Relaxed structures from a DFT study of these cases:
- solid Sr(C5Me5)2(C4H10O) (C4H10O has SMILES CCOCC); molecular crystal, 4 formula units per primitive cell, an ordered model of a disordered crystal
- gaseous Sr(C5Me5)2(C4H10O) (C4H10O has SMILES CCOCC); 4 formula units per primitive cell, an ordered model of a disordered crystal

They can include metastable forms, forms that only their symmetry keeps from distorting, and reference structures, such as a clean host or a free molecule. Many lattices were held, and may come from another functional.

The crystal (SrC24H40O), relaxed in rev-vdW-DF2 with the lattice free:
{"group": "P2_12_12_1", "cell": {"a": 8.352, "b": 15.103, "c": 18.425}, "sites": [["C", "4a", 0.0052, 0.4098, 0.4686], ["C", "4a", 0.0303, 0.2128, 0.6684], ["C", "4a", 0.0353, 0.3501, 0.8248], ["C", "4a", 0.043, 0.1164, 0.0166], ["C", "4a", 0.0692, 0.9343, 0.7688], ["C", "4a", 0.0711, 0.4175, 0.773], ["C", "4a", 0.0746, 0.8729, 0.2286], ["C", "4a", 0.077, 0.534, 0.0514], ["C", "4a", 0.0796, 0.9978, 0.8315], ["C", "4a", 0.0906, 0.0205, 0.4764], ["C", "4a", 0.0955, 0.8506, 0.4589], ["C", "4a", 0.1113, 0.6569, 0.8549], ["C", "4a", 0.1283, 0.8254, 0.6845], ["C", "4a", 0.1412, 0.1315, 0.2726], ["C", "4a", 0.1506, 0.9551, 0.0151], ["C", "4a", 0.1524, 0.3107, 0.8776], ["C", "4a", 0.1678, 0.9366, 0.4832], ["C", "4a", 0.1722, 0.0484, 0.0073], ["C", "4a", 0.1785, 0.1855, 0.4903], ["C", "4a", 0.1928, 0.8777, 0.7423], ["C", "4a", 0.1931, 0.8028, 0.2045], ["C", "4a", 0.2033, 0.0874, 0.4957], ["C", "4a", 0.2128, 0.7497, 0.6479], ["C", "4a", 0.2342, 0.4551, 0.7577], ["H", "4a", 0.0059, 0.2477, 0.7198], ["H", "4a", 0.011, 0.8472, 0.0614], ["H", "4a", 0.013, 0.4838, 0.6272], ["H", "4a", 0.028, 0.6063, 0.4334], ["H", "4a", 0.034, 0.3474, 0.0298], ["H", "4a", 0.0361, 0.3416, 0.2514], ["H", "4a", 0.0405, 0.9167, 0.1832], ["H", "4a", 0.0438, 0.6151, 0.5289], ["H", "4a", 0.0517, 0.1443, 0.2297], ["H", "4a", 0.053, 0.2051, 0.4996], ["H", "4a", 0.0617, 0.2628, 0.6269], ["H", "4a", 0.0623, 0.0679, 0.8151], ["H", "4a", 0.0715, 0.3926, 0.5188], ["H", "4a", 0.0864, 0.452, 0.4363], ["H", "4a", 0.0879, 0.5171, 0.1096], ["H", "4a", 0.092, 0.184, 0.0192], ["H", "4a", 0.0945, 0.6283, 0.9097], ["H", "4a", 0.1028, 0.0718, 0.3022], ["H", "4a", 0.1087, 0.8412, 0.3995], ["H", "4a", 0.1156, 0.2439, 0.8947], ["H", "4a", 0.1164, 0.6034, 0.0457], ["H", "4a", 0.1251, 0.9131, 0.2729], ["H", "4a", 0.1309, 0.1871, 0.3117], ["H", "4a", 0.1338, 0.6037, 0.8152], ["H", "4a", 0.1439, 0.7609, 0.1603], ["H", "4a", 0.1516, 0.7928, 0.4849], ["H", "4a", 0.1576, 0.2381, 0.1419], ["H", "4a", 0.165, 0.7363, 0.5933], ["H", "4a", 0.1665, 0.4924, 0.023], ["H", "4a", 0.1683, 0.35, 0.9279], ["H", "4a", 0.1942, 0.5343, 0.3074], ["H", "4a", 0.1946, 0.5894, 0.2225], ["H", "4a", 0.1954, 0.9936, 0.8598], ["H", "4a", 0.2006, 0.6871, 0.679], ["H", "4a", 0.2107, 0.2105, 0.4358], ["H", "4a", 0.2204, 0.6975, 0.8573], ["H", "4a", 0.2262, 0.7588, 0.25], ["H", "4a", 0.2268, 0.6954, 0.3537], ["H", "4a", 0.2275, 0.519, 0.7288], ["H", "4a", 0.2471, 0.7775, 0.0294], ["O", "4a", 0.1646, 0.1534, 0.679], ["Sr", "4a", 0.1397, 0.997, 0.627]]}

A free molecule (24 C, 40 H, 1 O and 1 Sr atoms), relaxed in rev-vdW-DF2:
66
pbc="F F F"
H 1.754 1.533 2.011
H 3.301 1.153 2.795
H 2.34 -0.168 2.101
H 1.594 -0.563 -2.573
H 1.122 1.17 -2.701
H 2.374 0.498 -3.764
H -3.043 -3.59 -0.824
H -2.926 -1.989 -1.57
H -3.395 -2.142 0.135
H 0.676 -2.652 -3.128
H -0.941 -1.917 -3.076
H -0.757 -3.665 -2.906
H -1.141 -1.873 3.162
H -1.613 -3.535 2.786
H -2.607 -2.185 2.212
H 3.152 -2.153 -0.368
H 2.5 -2.639 -1.947
H 2.772 -3.852 -0.689
H 1.611 -3.805 2.505
H 1.27 -2.168 3.077
H 2.617 -2.462 1.948
H -1.023 2.298 -3.095
H -1.397 3.911 -2.477
H 0.258 3.3 -2.367
H 0.376 4.775 0.24
H 1.15 3.707 1.418
H 1.491 3.517 -0.315
H -3.858 0.292 -1.199
H -2.798 0.76 -2.542
H -3.956 1.924 -1.885
H -0.919 1.334 3.378
H -1.704 2.916 3.328
H 0.038 2.794 3.049
H -2.965 0.265 2.504
H -3.878 -0.019 1.009
H -4.121 1.476 1.929
H 3.699 2.11 0.505
H 4.25 0.405 0.572
H 3.893 0.133 -1.795
H 3.4 1.854 -1.887
O 2.451 0.727 -0.42
C 2.641 0.882 1.958
C 1.963 0.46 -2.744
C -2.725 -2.546 -0.639
C -0.302 -2.698 -2.623
C -1.569 -2.512 2.368
C 2.421 -2.818 -0.863
C 1.578 -2.745 2.187
C -0.8 3.001 -2.274
C 0.691 3.73 0.416
C -3.253 1.118 -1.601
C -0.924 2.301 2.841
C -3.353 0.752 1.594
C 3.363 1.064 0.64
C 3.03 0.823 -1.733
C -1.282 -2.474 -0.231
C -0.175 -2.56 -1.131
C -0.769 -2.466 1.098
C 1.021 -2.611 -0.356
C 0.653 -2.546 1.02
C -1.111 2.425 -0.922
C -0.462 2.773 0.3
C -2.229 1.596 -0.612
C -1.175 2.15 1.367
C -2.27 1.425 0.802
Sr -0.007 -0.001 0.001

A free molecule (24 C, 40 H, 1 O and 1 Sr atoms), relaxed in rev-vdW-DF2:
66
pbc="F F F"
H 2.321 -0.188 2.127
H 1.744 1.515 2.028
H 3.281 1.13 2.829
H 1.602 -0.558 -2.564
H 1.157 1.184 -2.684
H 2.409 0.499 -3.74
H -3.413 -2.101 0.107
H -3.078 -3.562 -0.838
H -2.939 -1.969 -1.598
H 0.658 -2.639 -3.148
H -0.946 -1.876 -3.094
H -0.793 -3.628 -2.939
H -1.161 -1.897 3.146
H -1.655 -3.549 2.749
H -2.629 -2.177 2.19
H 3.131 -2.169 -0.386
H 2.48 -2.652 -1.966
H 2.744 -3.866 -0.708
H 1.589 -3.835 2.47
H 1.241 -2.206 3.061
H 2.591 -2.481 1.932
H -1.026 2.268 -3.096
H -1.416 3.884 -2.498
H 0.246 3.294 -2.386
H 0.417 4.771 0.201
H 1.196 3.704 1.377
H 1.514 3.498 -0.358
H -2.826 0.756 -2.508
H -3.963 1.941 -1.849
H -3.877 0.315 -1.148
H -0.836 1.365 3.38
H -1.664 2.925 3.333
H 0.077 2.849 3.03
H -2.923 0.291 2.538
H -3.867 0.017 1.06
H -4.078 1.513 1.985
H 3.707 2.08 0.542
H 4.248 0.372 0.615
H 3.905 0.099 -1.761
H 3.437 1.827 -1.846
O 2.46 0.704 -0.394
C 2.628 0.86 1.985
C 1.987 0.461 -2.725
C -2.747 -2.52 -0.663
C -0.322 -2.672 -2.646
C -1.595 -2.52 2.344
C 2.398 -2.83 -0.882
C 1.553 -2.771 2.165
C -0.807 2.984 -2.285
C 0.724 3.724 0.382
C -3.266 1.129 -1.565
C -0.875 2.329 2.838
C -3.324 0.783 1.636
C 3.364 1.036 0.674
C 3.051 0.8 -1.702
C -1.303 -2.462 -0.254
C -0.197 -2.55 -1.153
C -0.792 -2.469 1.076
C 0.999 -2.617 -0.377
C 0.629 -2.56 1
C -1.105 2.424 -0.923
C -0.439 2.777 0.287
C -2.226 1.605 -0.592
C -1.143 2.167 1.368
C -2.249 1.446 0.823
Sr -0.008 -0.002 0.001
